Relaxed point defects in PbIn2O5 (Cmcm)

Each is one defect in a periodic cell, named by the atoms that it adds and removes. Nearby atoms may have rearranged, and its site needn't be the most stable one. Unless it was free, the lattice is the bulk crystal's, which may come from another functional.

One O vacancy (In20O49Pb10, charge +2), relaxed in r2SCAN:
79
Lattice="0 0 -10.7618 0 10.8701 0 10.2217 5.435 0" pbc="T T T"
In 2.057 3.886 -10.076
In 6.127 3.919 -10.064
In 8.163 9.319 -10.077
In 4.094 9.355 -10.065
In 10.22 14.538 -10.104
O 4.083 3.244 -9.923
O 10.221 8.376 -9.945
O 2.049 8.674 -9.944
O 6.136 8.679 -9.922
O 8.171 14.108 -9.946
O 1.992 5.921 -9.562
O 6.312 5.948 -9.558
O 3.906 11.383 -9.559
O 8.228 11.354 -9.563
O 2.029 2.911 -8.055
Pb 2.054 7.399 -8.071
Pb 6.108 7.407 -8.071
O -0.001 8.303 -8.087
O 4.071 8.284 -8.086
O 8.19 8.347 -8.055
Pb 4.111 12.842 -8.072
Pb 8.167 12.834 -8.072
O 6.148 13.716 -8.085
Pb 10.22 7.611 -7.931
O 10.22 5.959 -6.705
O 6.041 5.949 -6.59
O 1.979 5.975 -6.566
O 4.181 11.384 -6.59
O 8.251 11.41 -6.566
O 4.111 3.257 -6.234
O 2.023 8.721 -6.226
O 6.108 8.691 -6.234
O 8.197 14.157 -6.226
O -0.001 3.338 -6.117
In 6.152 3.926 -6.074
In -0.001 9.356 -6.059
In 4.069 9.361 -6.074
In 2.109 3.968 -6.04
In 8.111 9.403 -6.039
In 6.105 6.944 -4.692
In 2.032 6.99 -4.676
In 10.22 6.999 -4.701
In 4.114 12.379 -4.693
In 8.186 12.425 -4.677
O 2.058 2.196 -4.581
O 8.16 7.63 -4.583
O 4.073 7.632 -4.547
O 6.146 13.066 -4.548
O 10.22 13.091 -4.524
O 6.22 4.928 -4.175
O 2.174 4.968 -4.153
O 3.994 10.362 -4.175
O 8.039 10.403 -4.153
O 10.22 15.849 -4.148
O 10.22 8.086 -2.767
O 4.099 2.564 -2.694
Pb 2.096 3.468 -2.718
Pb 6.127 3.465 -2.69
O 6.122 8 -2.694
O 2.03 8.066 -2.663
Pb -0.001 8.921 -2.663
Pb 4.094 8.9 -2.689
Pb 8.124 8.903 -2.719
O 8.19 13.499 -2.664
O 1.938 4.88 -1.192
O 6.014 4.908 -1.192
O 4.214 10.344 -1.192
O 8.291 10.313 -1.191
O 0.002 10.395 -0.975
O 2.042 2.147 -0.872
In 10.22 7.005 -0.92
O -0.001 7.571 -0.876
O 8.178 7.581 -0.871
O 4.088 7.599 -0.824
O 6.133 13.032 -0.823
In 2.076 6.906 -0.718
In 6.123 6.932 -0.701
In 8.144 12.339 -0.719
In 4.096 12.367 -0.701

One O vacancy (In20O49Pb10, charge +1, atomic moments summing to 0.8 μB), loosely relaxed in r2SCAN:
79
Lattice="0 0 -10.7618 0 10.8701 0 10.2217 5.435 0" pbc="T T T"
In 2.05 3.901 -10.073
In 6.12 3.933 -10.067
O 10.22 8.55 -10.051
In 0.001 9.148 -10.059
In 8.171 9.339 -10.075
In 4.1 9.367 -10.067
O 4.089 3.252 -9.948
O 2.051 8.689 -9.931
O 6.131 8.689 -9.948
O 8.17 14.126 -9.932
O 2.071 5.939 -9.564
O 6.324 5.957 -9.559
O 3.893 11.391 -9.56
O 8.145 11.376 -9.564
O 2.056 2.909 -8.082
Pb 2.067 7.399 -8.06
Pb 6.135 7.427 -8.074
O 0.001 8.288 -8.078
O 4.085 8.293 -8.084
O 8.163 8.347 -8.081
Pb 8.155 12.836 -8.061
Pb 4.084 12.86 -8.074
O 6.134 13.728 -8.084
Pb 10.218 7.38 -8.047
O 1.928 5.956 -6.576
O 5.999 5.951 -6.6
O 4.228 11.385 -6.6
O 8.305 11.394 -6.576
O 0.005 0.427 -6.536
O 4.095 3.257 -6.211
O 2.042 8.693 -6.213
O 6.124 8.693 -6.212
O 10.219 8.659 -6.206
O 8.179 14.131 -6.213
In 2.051 3.928 -6.086
In 6.136 3.931 -6.075
In 4.084 9.365 -6.074
In 8.168 9.367 -6.086
In 0.001 9.3 -5.999
In 2.035 6.964 -4.678
In 6.109 6.954 -4.698
In 10.22 6.981 -4.695
In 4.112 12.388 -4.698
In 8.184 12.404 -4.679
O 2.056 2.186 -4.567
O 8.164 7.624 -4.567
O 0 7.635 -4.503
O 4.07 7.628 -4.544
O 6.149 13.065 -4.546
O 2.175 4.942 -4.185
O 6.264 4.937 -4.18
O 3.95 10.371 -4.18
O 8.029 10.381 -4.186
O 10.218 15.829 -4.065
O 10.219 8.09 -2.764
O 4.111 2.575 -2.7
Pb 2.098 3.468 -2.723
Pb 6.13 3.475 -2.695
O 6.11 8.011 -2.701
O 2.032 8.054 -2.654
Pb 4.09 8.909 -2.696
Pb 8.12 8.907 -2.724
O 8.189 13.489 -2.654
Pb 0 8.925 -2.612
O 1.965 4.898 -1.205
O 5.978 4.926 -1.204
O 8.264 10.337 -1.207
O 4.249 10.36 -1.204
O 2.056 2.149 -0.89
In 10.218 7.053 -0.885
O 8.162 7.589 -0.888
O -0.001 10.438 -0.916
O 0 7.601 -0.833
O 4.086 7.622 -0.821
O 6.135 13.057 -0.822
In 2.084 6.918 -0.71
In 6.122 6.949 -0.704
In 4.098 12.383 -0.703
In 8.136 12.356 -0.71

One Pb vacancy (In20O50Pb9, charge -4), loosely relaxed in r2SCAN:
79
Lattice="0 0 -10.7618 0 10.8701 0 10.2217 5.435 0" pbc="T T T"
O 0.002 3.504 -10.457
In 6.13 3.92 -10.056
In 4.095 9.35 -10.062
O 4.102 3.256 -9.99
In 1.99 3.882 -10.04
O 6.124 8.692 -9.992
In 8.237 9.312 -10.038
In 10.218 14.888 -10.02
O 2.047 8.699 -9.92
O 8.167 14.114 -9.93
O 2.014 5.95 -9.557
O 6.016 5.951 -9.539
O 10.02 5.955 -9.545
O 4.149 11.382 -9.538
O 8.208 11.378 -9.548
O 2.128 3.02 -8.074
Pb 2.053 7.415 -8.07
Pb 6.227 7.462 -8.071
O 0.002 8.258 -8.073
O 4.114 8.289 -8.072
O 8.092 8.46 -8.066
Pb 3.995 12.896 -8.067
Pb 8.171 12.852 -8.07
O 6.108 13.723 -8.067
O 0.184 0.533 -6.617
O 2.026 5.94 -6.594
O 6.075 5.949 -6.601
O 4.206 11.387 -6.599
O 8.211 11.388 -6.583
O 2.055 8.677 -6.209
O 8.178 14.137 -6.222
O 4.097 3.257 -6.146
In 1.985 3.876 -6.101
In 6.129 3.916 -6.078
O 6.119 8.692 -6.148
In 8.232 9.32 -6.099
In 4.092 9.355 -6.081
In 0.009 9.465 -6.129
O 10.22 8.94 -5.688
In 0.006 1.529 -4.836
In 2.033 6.908 -4.693
In 6.115 6.948 -4.692
In 4.11 12.383 -4.69
In 8.195 12.354 -4.686
O 4.07 7.593 -4.561
O 6.158 13.035 -4.561
O 2.092 2.12 -4.498
O 0.004 7.563 -4.546
O 8.136 7.555 -4.521
O 2.252 4.901 -4.161
O 6.164 4.91 -4.168
O 4.016 10.345 -4.172
O 7.955 10.341 -4.161
O 10.114 15.786 -4.166
O -0.001 2.557 -2.691
O 4.135 2.556 -2.684
Pb 2.02 3.418 -2.685
Pb 6.142 3.429 -2.686
O 2.053 7.978 -2.694
O 6.087 7.993 -2.692
Pb 0.002 8.901 -2.694
Pb 4.08 8.862 -2.691
Pb 8.202 8.856 -2.693
O 8.169 13.415 -2.685
O 2.268 4.902 -1.216
O 6.205 4.91 -1.203
O 0.102 10.349 -1.218
O 4.051 10.344 -1.208
O 7.96 10.337 -1.216
O 2.085 2.115 -0.856
O 8.127 7.559 -0.881
O 4.064 7.596 -0.817
O 6.152 13.03 -0.816
O 10.219 12.996 -0.835
In 2.027 6.915 -0.693
In 6.111 6.948 -0.687
In 8.188 12.344 -0.687
In 4.107 12.382 -0.685
In 10.212 6.964 -0.552

One Pb vacancy (In20O50Pb9, charge -3, atomic moments summing to 0.9 μB), relaxed in r2SCAN:
79
Lattice="0 0 -10.7618 0 10.8701 0 10.2217 5.435 0" pbc="T T T"
O 0.004 3.457 -10.373
In 6.127 3.928 -10.058
In 4.101 9.356 -10.066
O 4.106 3.256 -10.001
In 1.998 3.887 -10.032
O 6.123 8.693 -10.004
In 8.232 9.319 -10.031
In 10.22 14.806 -10.024
O 2.052 8.702 -9.922
O 8.162 14.111 -9.929
O 1.997 5.957 -9.566
O 8.196 11.383 -9.557
O 9.99 5.891 -9.486
O 5.996 5.957 -9.543
O 4.131 11.385 -9.543
O 2.136 3.011 -8.075
Pb 2.07 7.407 -8.072
Pb 6.219 7.46 -8.074
O 0.001 8.232 -8.071
O 4.116 8.295 -8.073
O 8.083 8.451 -8.067
Pb 8.151 12.844 -8.071
Pb 4.002 12.892 -8.068
O 6.105 13.73 -8.067
O 0.244 0.455 -6.648
O 2.035 5.944 -6.586
O 6.096 5.952 -6.6
O 4.225 11.391 -6.598
O 8.222 11.394 -6.575
O 2.059 8.673 -6.211
O 8.169 14.14 -6.222
O 4.097 3.257 -6.137
In 1.989 3.88 -6.11
In 6.119 3.923 -6.076
O 6.115 8.692 -6.138
In 8.224 9.324 -6.107
In 0.001 9.365 -6.12
In 4.095 9.362 -6.081
O 10.218 8.886 -5.773
In 0.006 1.556 -4.836
In 2.039 6.913 -4.684
In 6.118 6.952 -4.693
In 4.108 12.386 -4.691
In 8.188 12.355 -4.676
O 2.08 2.115 -4.51
O 8.149 7.544 -4.53
O 0.002 7.601 -4.544
O 4.069 7.595 -4.539
O 6.159 13.037 -4.543
O 2.196 4.9 -4.162
O 6.148 4.916 -4.17
O 7.994 10.338 -4.163
O 3.999 10.35 -4.174
O 10.159 15.82 -4.211
O 0 2.564 -2.688
O 4.12 2.566 -2.687
Pb 2.019 3.416 -2.684
Pb 6.134 3.443 -2.686
O 2.03 8.018 -2.692
O 6.104 8.001 -2.692
Pb 0.001 8.937 -2.691
Pb 4.088 8.875 -2.693
Pb 8.205 8.853 -2.692
O 8.191 13.455 -2.689
O 2.233 4.902 -1.214
O 6.221 4.916 -1.204
O 4.069 10.35 -1.21
O 8.012 10.339 -1.217
O 0.055 10.385 -1.176
O 8.142 7.553 -0.865
O 2.072 2.107 -0.849
O 4.062 7.599 -0.839
O 6.152 13.032 -0.839
O 10.219 13.036 -0.836
In 2.031 6.918 -0.703
In 6.114 6.952 -0.689
In 4.103 12.386 -0.687
In 8.182 12.351 -0.697
In 10.214 6.989 -0.532

One In vacancy (In19O50Pb10, charge -3), loosely relaxed in r2SCAN:
79
Lattice="0 0 -10.7618 0 10.8701 0 10.2217 5.435 0" pbc="T T T"
In 2.038 3.873 -10.075
In 6.16 3.909 -10.064
In 8.172 9.322 -10.084
In 4.062 9.351 -10.059
In 0.003 9.4 -10.012
O 4.116 3.263 -9.928
O 2.03 8.665 -9.932
O 6.098 8.699 -9.943
O 10.217 8.663 -9.906
O 8.2 14.124 -9.908
O 0.445 0.524 -9.574
O 1.959 5.918 -9.558
O 8.345 11.366 -9.575
O 6.096 5.935 -9.54
O 4.33 11.373 -9.544
O 2.1 2.798 -8.088
Pb 2.028 7.399 -8.061
Pb 6.138 7.428 -8.065
O 0.003 8.255 -8.058
O 4.07 8.29 -8.078
O 8.128 8.267 -8.119
Pb 8.205 12.823 -8.056
Pb 4.108 12.857 -8.068
O 6.164 13.72 -8.079
Pb 10.219 7.349 -8.011
O 9.509 5.733 -6.978
O 0.015 3.504 -6.555
O 2.171 5.942 -6.589
O 5.974 5.96 -6.579
O 7.962 11.347 -6.606
O 3.927 11.382 -6.584
O 4.129 3.274 -6.239
O 2.031 8.732 -6.226
O 6.119 8.723 -6.244
O 8.175 14.097 -6.18
In 6.161 3.936 -6.078
In 4.088 9.36 -6.071
In 2.02 3.883 -6.034
In 8.233 9.299 -6.033
In 10.206 14.942 -6.004
In 2.014 6.969 -4.703
In 6.125 6.972 -4.683
In 4.077 12.4 -4.676
In 8.181 12.371 -4.708
O 4.07 7.63 -4.559
O 6.131 13.041 -4.556
O 10.211 13.022 -4.596
O 2.136 2.274 -4.54
O 8.07 7.705 -4.532
O 6.161 4.928 -4.166
O 1.988 4.969 -4.165
O 4.282 10.365 -4.159
O 8.379 10.388 -4.17
O 0.256 10.361 -4.131
Pb 2.015 3.418 -2.733
Pb 6.148 3.44 -2.689
O 2.066 7.996 -2.68
Pb 8.219 8.843 -2.73
Pb 0.008 8.942 -2.71
Pb 4.081 8.882 -2.679
O 8.173 13.438 -2.698
O 4.147 2.574 -2.645
O 6.084 8.004 -2.637
O 0.005 2.852 -2.335
O 2.201 4.887 -1.213
O 6.144 4.91 -1.199
O 7.971 10.326 -1.227
O 3.892 10.356 -1.195
O 9.981 15.787 -1.148
O 0.013 7.603 -0.877
O 2.106 2.148 -0.814
O 4.072 7.597 -0.793
O 8.153 7.567 -0.767
O 6.177 13.032 -0.798
In 0.031 1.515 -0.669
In 2.037 6.908 -0.704
In 6.124 6.948 -0.68
In 4.126 12.386 -0.682
In 8.212 12.351 -0.712

One In vacancy (In19O50Pb10, charge -2, atomic moments summing to 0.8 μB), loosely relaxed in r2SCAN:
79
Lattice="0 0 -10.7618 0 10.8701 0 10.2217 5.435 0" pbc="T T T"
In 2.082 3.901 -10.108
In 6.174 3.912 -10.064
In 4.055 9.346 -10.064
In 8.144 9.339 -10.114
O 0.004 3.294 -9.95
In -0.001 9.375 -10.008
O 4.134 3.27 -9.925
O 2.013 8.691 -9.92
O 6.092 8.701 -9.936
O 8.213 14.126 -9.917
O 1.997 5.937 -9.589
O 8.284 11.374 -9.597
O 6.11 5.942 -9.542
O 4.212 11.375 -9.541
O 0.109 0.544 -9.436
Pb 0.003 2.129 -8.051
O 2.095 2.846 -8.101
Pb 2.035 7.387 -8.073
Pb 6.131 7.431 -8.07
O 4.058 8.273 -8.086
O 8.142 8.303 -8.117
Pb 8.195 12.813 -8.07
Pb 4.115 12.864 -8.069
O 6.176 13.712 -8.084
O 0.001 8.264 -8.033
O 9.745 5.758 -6.929
O 2.138 5.929 -6.595
O 6.115 5.955 -6.584
O 8.021 11.347 -6.602
O 3.99 11.388 -6.584
O 0.014 3.47 -6.439
O 4.133 3.285 -6.264
O 6.109 8.727 -6.274
O 2.043 8.71 -6.213
O 8.178 14.094 -6.184
In 6.161 3.927 -6.076
In 4.083 9.36 -6.076
In 2.049 3.883 -6.017
In -0.001 9.346 -5.965
In 8.201 9.312 -6.02
In 2.044 6.945 -4.695
In 6.13 6.95 -4.679
In 4.084 12.385 -4.676
In 8.175 12.372 -4.698
O 2.134 2.244 -4.553
O 0.004 7.553 -4.584
O 4.093 7.613 -4.566
O 8.082 7.68 -4.558
O 6.124 13.033 -4.553
O 6.099 4.913 -4.167
O 2.026 4.954 -4.156
O 0.056 10.376 -4.156
O 4.21 10.35 -4.168
O 8.31 10.385 -4.159
Pb 2.007 3.392 -2.737
Pb 6.132 3.438 -2.685
O 2.062 8.023 -2.697
Pb 8.229 8.823 -2.74
Pb 4.096 8.877 -2.683
Pb 0.004 8.955 -2.697
O 8.172 13.459 -2.699
O 4.13 2.559 -2.631
O 6.096 7.993 -2.634
O 0.006 2.789 -2.381
O 8.011 10.321 -1.252
O 2.173 4.887 -1.245
O 6.159 4.91 -1.198
O 3.99 10.347 -1.198
O 10.179 15.81 -1.114
O 0.007 7.618 -0.896
O 2.091 2.135 -0.764
O 4.058 7.596 -0.793
O 8.15 7.567 -0.762
O 6.177 13.03 -0.795
In 0.013 1.539 -0.653
In 2.032 6.916 -0.734
In 6.113 6.944 -0.684
In 4.124 12.378 -0.683
In 8.204 12.351 -0.737

One interstitial O atom (In20O51Pb10, charge -2), loosely relaxed in r2SCAN:
81
Lattice="0 0 -10.7618 0 10.8701 0 10.2217 5.435 0" pbc="T T T"
In 2.043 3.965 -10.087
In 10.2 14.821 -10.052
O 0.035 3.19 -9.988
O 4.053 3.188 -9.988
In 6.082 3.872 -10.042
O 6.165 8.655 -9.962
In 8.228 9.308 -10.041
In 4.111 9.39 -10.048
O 8.145 14.09 -9.962
O 2.045 8.736 -9.941
O 6.027 5.918 -9.556
O 9.757 5.933 -9.611
O 2.063 6.007 -9.574
O 4.572 11.37 -9.613
O 8.311 11.355 -9.557
Pb 0.264 1.779 -8.074
O 2.045 3.257 -8.079
Pb 6.201 7.397 -8.079
Pb 2.046 7.476 -8.081
O 4.12 8.308 -8.081
O 8.221 8.273 -8.079
Pb 3.831 12.652 -8.078
Pb 8.112 12.832 -8.08
O 6.092 13.706 -8.08
O 10.195 13.74 -8.081
O 2.05 11.458 -8.043
O 5.995 5.918 -6.604
O 2.039 6.006 -6.586
O 8.299 11.354 -6.603
O 9.729 5.935 -6.545
O 4.582 11.373 -6.545
O 0.037 3.189 -6.168
O 4.055 3.191 -6.165
O 2.048 8.733 -6.219
O 6.166 8.654 -6.195
O 8.149 14.09 -6.198
In 6.086 3.873 -6.118
In 2.046 3.966 -6.069
In 8.229 9.308 -6.118
In 4.113 9.394 -6.114
In 10.205 14.827 -6.116
In 6.114 6.929 -4.71
In 10.198 6.936 -4.699
In 2.046 6.966 -4.701
In 4.114 12.373 -4.699
In 8.196 12.365 -4.71
O 0.006 7.613 -4.566
O 4.085 7.614 -4.565
O 2.046 2.131 -4.54
O 8.15 7.583 -4.502
O 6.162 13.019 -4.503
O 2.049 4.925 -4.163
O 6.167 4.899 -4.198
O 0.141 10.347 -4.183
O 3.982 10.348 -4.18
O 8.169 10.334 -4.197
O 4.101 2.584 -2.697
Pb 2.045 3.411 -2.698
Pb 6.159 3.441 -2.699
O 2.047 7.974 -2.698
O 6.097 8.016 -2.698
O 10.212 8.017 -2.698
Pb 0.021 8.883 -2.702
Pb 4.074 8.884 -2.698
Pb 8.155 8.875 -2.698
O 8.217 13.452 -2.697
O 2.03 4.923 -1.231
O 6.122 4.898 -1.2
O 0.091 10.347 -1.221
O 3.953 10.349 -1.218
O 8.15 10.333 -1.199
O 2.045 2.13 -0.853
O 8.15 7.581 -0.894
O 6.163 13.017 -0.895
O 0.008 7.611 -0.832
O 4.086 7.614 -0.83
In 6.117 6.929 -0.688
In 10.198 6.939 -0.695
In 2.047 6.965 -0.697
In 4.114 12.373 -0.696
In 8.198 12.365 -0.689

One interstitial O atom (In20O51Pb10, charge -1, atomic moments summing to 0.8 μB), relaxed in r2SCAN:
81
Lattice="0 0 -10.7618 0 10.8701 0 10.2217 5.435 0" pbc="T T T"
In 6.101 3.887 -10.054
In 2.043 3.955 -10.081
In 8.209 9.323 -10.051
In 4.108 9.372 -10.056
In 10.205 14.8 -10.061
O 0.024 3.209 -9.962
O 4.063 3.21 -9.966
O 8.154 14.102 -9.952
O 2.046 8.727 -9.943
O 6.158 8.666 -9.95
O 6.056 5.925 -9.558
O 9.889 5.94 -9.601
O 2.066 5.989 -9.567
O 4.469 11.379 -9.607
O 8.297 11.362 -9.56
Pb 0.143 1.867 -8.071
O 2.045 3.103 -8.079
Pb 6.175 7.401 -8.078
Pb 2.046 7.466 -8.079
O 4.111 8.3 -8.079
O 8.216 8.269 -8.078
O 2.046 11.292 -8.069
Pb 3.946 12.737 -8.084
Pb 8.138 12.835 -8.081
O 6.098 13.705 -8.081
O 10.203 13.733 -8.08
O 6.01 5.926 -6.6
O 9.839 5.943 -6.552
O 2.036 5.989 -6.591
O 4.443 11.377 -6.557
O 8.275 11.361 -6.6
O 0.027 3.21 -6.191
O 4.066 3.209 -6.193
O 2.046 8.726 -6.215
O 6.16 8.665 -6.205
O 8.156 14.101 -6.21
In 6.104 3.888 -6.108
In 2.049 3.956 -6.076
In 8.211 9.323 -6.104
In 4.109 9.367 -6.099
In 10.206 14.807 -6.103
In 6.12 6.932 -4.704
In 10.202 6.94 -4.686
In 2.045 6.958 -4.699
In 4.107 12.377 -4.688
In 8.19 12.368 -4.705
O 2.044 2.143 -4.559
O 0.003 7.611 -4.566
O 4.086 7.611 -4.565
O 8.158 7.592 -4.519
O 6.152 13.026 -4.523
O 2.056 4.919 -4.171
O 6.18 4.902 -4.196
O 0.12 10.347 -4.183
O 4.002 10.347 -4.18
O 8.163 10.338 -4.193
O 4.097 2.585 -2.699
Pb 2.045 3.423 -2.698
Pb 6.159 3.444 -2.7
O 2.047 7.976 -2.697
O 6.104 8.011 -2.697
O 10.216 8.019 -2.697
Pb 0.02 8.881 -2.701
Pb 4.074 8.882 -2.697
Pb 8.155 8.878 -2.697
O 8.209 13.448 -2.698
O 2.025 4.918 -1.223
O 6.126 4.903 -1.204
O 0.069 10.347 -1.218
O 3.973 10.348 -1.214
O 8.138 10.337 -1.201
O 8.161 7.589 -0.875
O 6.155 13.026 -0.877
O 2.046 2.142 -0.837
O 0.007 7.609 -0.831
O 4.089 7.613 -0.828
In 6.123 6.933 -0.691
In 10.205 6.941 -0.707
In 2.049 6.958 -0.697
In 4.111 12.377 -0.71
In 8.193 12.368 -0.693

One interstitial Pb atom (In20O50Pb11, charge +4), loosely relaxed in r2SCAN:
81
Lattice="0 0 -10.7618 0 10.8701 0 10.2217 5.435 0" pbc="T T T"
In 2.069 3.926 -10.099
In 6.184 3.916 -10.13
In 4.182 9.293 -10.108
In 8.154 9.367 -10.111
In 10.157 14.719 -10.131
O 4.121 3.217 -9.968
O 6.156 8.634 -9.95
O 10.219 8.686 -9.959
O 8.18 14.086 -9.944
O 1.896 6.002 -9.658
O 5.935 5.91 -9.585
O 2.05 9.045 -9.598
O 7.893 11.371 -9.589
O 0.367 0.481 -9.419
O 3.681 11.35 -9.42
O 2.046 2.895 -8.078
Pb 2.045 7.322 -8.079
Pb 6.117 7.337 -8.079
Pb 10.126 7.604 -8.081
O 4.106 8.229 -8.077
O 8.134 8.316 -8.086
Pb 2.044 10.694 -8.08
Pb 8.196 12.773 -8.08
Pb 4.188 13.04 -8.076
O 10.206 13.665 -8.083
O 6.182 13.752 -8.071
O 0.413 0.479 -6.739
O 3.723 11.351 -6.742
O 6.421 5.935 -6.569
O 2.04 9.044 -6.563
O 8.381 11.345 -6.573
O 2.198 6.001 -6.502
O 4.095 3.248 -6.197
O 6.133 8.651 -6.216
O 10.193 8.651 -6.186
O 8.158 14.068 -6.204
In 2.026 3.925 -6.056
In 6.161 3.931 -6.047
In 4.156 9.283 -6.03
In 8.13 9.351 -6.028
In 10.132 14.729 -6.049
In 0.023 1.526 -4.666
In 6.154 6.921 -4.665
In 8.196 12.35 -4.677
In 4.08 12.396 -4.675
O 2.052 2.173 -4.583
O 4.045 7.63 -4.573
O 0.077 7.65 -4.588
O 6.128 13.031 -4.584
In 2.06 6.859 -4.545
O 8.195 7.605 -4.539
O 1.777 4.87 -4.156
O 5.875 4.916 -4.176
O 7.955 10.348 -4.15
O 4.071 10.375 -4.22
O 10.054 15.819 -4.238
O 4.074 2.549 -2.703
O 0.017 2.551 -2.69
Pb 2.046 3.404 -2.697
Pb 6.123 3.446 -2.712
O 6.109 7.995 -2.679
O 2.046 8.082 -2.699
Pb 4.12 8.938 -2.687
Pb 8.189 8.881 -2.683
O 8.204 13.432 -2.717
Pb 10.194 14.374 -2.71
O 2.315 4.869 -1.239
O 6.352 4.913 -1.245
O 0.016 10.376 -1.177
O 4.26 10.383 -1.158
O 8.439 10.351 -1.22
In 2.029 6.858 -0.855
O 6.117 13.038 -0.856
O 2.038 2.173 -0.81
O 0.047 7.631 -0.826
O 4.014 7.648 -0.808
O 8.184 7.596 -0.81
In 0.009 1.527 -0.718
In 6.115 6.915 -0.718
In 4.066 12.394 -0.729
In 8.157 12.356 -0.732

One interstitial Pb atom (In20O50Pb11, charge +2), loosely relaxed in r2SCAN:
81
Lattice="0 0 -10.7618 0 10.8701 0 10.2217 5.435 0" pbc="T T T"
In 10.162 14.745 -10.15
In 2.046 3.9 -10.081
In 6.161 3.939 -10.103
In 4.15 9.309 -10.15
In 8.152 9.375 -10.103
O 4.11 3.272 -9.938
O 2.047 8.748 -9.919
O 6.139 8.679 -9.941
O 10.202 8.708 -9.939
O 8.174 14.115 -9.941
O 2.048 5.942 -9.593
O 6.165 5.956 -9.571
O 8.155 11.391 -9.572
O 0.163 0.515 -9.504
O 3.92 11.383 -9.507
O 2.045 2.773 -8.079
Pb 2.044 7.347 -8.08
Pb 6.099 7.406 -8.079
Pb 10.099 7.556 -8.077
O 0.025 8.318 -8.08
O 4.066 8.32 -8.08
O 8.12 8.341 -8.078
Pb 2.046 10.674 -8.082
Pb 8.213 12.84 -8.079
Pb 4.213 12.988 -8.078
O 6.192 13.775 -8.079
O 0.159 0.514 -6.652
O 3.942 11.384 -6.653
O 2.052 5.94 -6.569
O 6.168 5.956 -6.587
O 8.168 11.39 -6.586
O 4.111 3.273 -6.219
O 2.044 8.74 -6.24
O 6.137 8.68 -6.213
O 10.203 8.709 -6.216
O 8.175 14.115 -6.216
In 2.047 3.902 -6.075
In 6.162 3.939 -6.054
In 8.151 9.374 -6.054
In 4.147 9.309 -6.01
In 10.164 14.744 -6.01
In 0.011 1.516 -4.684
In 2.047 6.927 -4.659
In 6.153 6.931 -4.675
In 4.082 12.387 -4.685
In 8.161 12.367 -4.675
O 2.046 2.171 -4.577
O 8.195 7.6 -4.573
O 6.119 13.036 -4.572
O 0.004 7.594 -4.545
O 4.09 7.595 -4.548
O 2.043 4.903 -4.183
O 6.145 4.913 -4.168
O 8.145 10.349 -4.167
O 4.11 10.364 -4.185
O 10.177 15.798 -4.184
O 0.012 2.571 -2.698
O 4.08 2.57 -2.698
Pb 2.047 3.445 -2.698
Pb 6.123 3.436 -2.697
O 2.047 8.044 -2.697
O 6.144 8.006 -2.698
Pb 4.109 8.886 -2.699
Pb 8.189 8.872 -2.697
O 8.169 13.441 -2.697
Pb 10.207 14.32 -2.698
O 2.038 4.9 -1.211
O 6.144 4.913 -1.227
O 8.165 10.349 -1.228
O 4.167 10.365 -1.213
O 10.161 15.8 -1.213
O 2.046 2.166 -0.819
O 0.003 7.595 -0.85
O 4.087 7.594 -0.848
O 8.194 7.603 -0.821
O 6.119 13.036 -0.822
In 0.01 1.517 -0.71
In 2.045 6.925 -0.742
In 6.153 6.931 -0.722
In 4.081 12.386 -0.712
In 8.16 12.367 -0.722

One interstitial Pb atom (In20O50Pb11, charge +3, atomic moments summing to 0.9 μB), loosely relaxed in r2SCAN:
81
Lattice="0 0 -10.7618 0 10.8701 0 10.2217 5.435 0" pbc="T T T"
In 2.065 3.919 -10.087
In 6.18 3.922 -10.127
In 4.181 9.299 -10.119
In 8.155 9.372 -10.109
In 10.159 14.725 -10.137
O 4.121 3.241 -9.958
O 6.157 8.641 -9.961
O 8.179 14.093 -9.954
O 10.213 8.703 -9.949
O 2.052 8.969 -9.679
O 5.964 5.92 -9.582
O 1.898 5.987 -9.638
O 7.917 11.378 -9.586
O 0.222 0.499 -9.459
O 3.812 11.366 -9.466
O 2.045 2.886 -8.078
Pb 2.046 7.335 -8.079
Pb 6.119 7.356 -8.079
Pb 10.112 7.593 -8.079
O 4.108 8.243 -8.077
O 8.122 8.338 -8.084
Pb 2.044 10.707 -8.081
Pb 8.195 12.793 -8.081
Pb 4.2 13.024 -8.078
O 10.205 13.679 -8.082
O 6.19 13.771 -8.074
O 0.277 0.498 -6.692
O 3.869 11.369 -6.697
O 6.401 5.942 -6.573
O 8.35 11.358 -6.577
O 2.195 5.987 -6.521
O 2.038 8.971 -6.482
O 4.1 3.264 -6.207
O 6.135 8.656 -6.204
O 10.192 8.678 -6.197
O 8.157 14.077 -6.195
In 2.028 3.919 -6.068
In 6.159 3.936 -6.049
In 4.155 9.292 -6.025
In 8.132 9.359 -6.033
In 10.132 14.736 -6.039
In 0.016 1.517 -4.681
In 6.157 6.926 -4.667
In 4.086 12.387 -4.687
In 8.191 12.358 -4.677
O 2.051 2.168 -4.59
In 2.059 6.869 -4.578
O 0.064 7.634 -4.585
O 4.055 7.618 -4.574
O 6.128 13.036 -4.579
O 8.196 7.608 -4.543
O 1.81 4.872 -4.162
O 5.904 4.918 -4.172
O 4.056 10.365 -4.204
O 7.976 10.351 -4.15
O 10.062 15.808 -4.213
O 0.016 2.543 -2.691
O 4.073 2.544 -2.702
Pb 2.044 3.4 -2.697
Pb 6.119 3.441 -2.709
O 2.046 8.05 -2.698
O 6.116 7.992 -2.683
Pb 4.114 8.918 -2.69
Pb 8.192 8.876 -2.685
O 8.196 13.429 -2.712
Pb 10.201 14.353 -2.707
O 2.284 4.87 -1.233
O 6.336 4.916 -1.246
O 0.036 10.366 -1.193
O 4.255 10.373 -1.182
O 8.409 10.354 -1.224
O 6.116 13.041 -0.853
O 2.038 2.167 -0.804
In 2.032 6.867 -0.821
O 0.037 7.617 -0.826
O 4.028 7.632 -0.811
O 8.185 7.6 -0.815
In 0.002 1.517 -0.705
In 6.122 6.922 -0.719
In 4.072 12.386 -0.715
In 8.156 12.362 -0.73
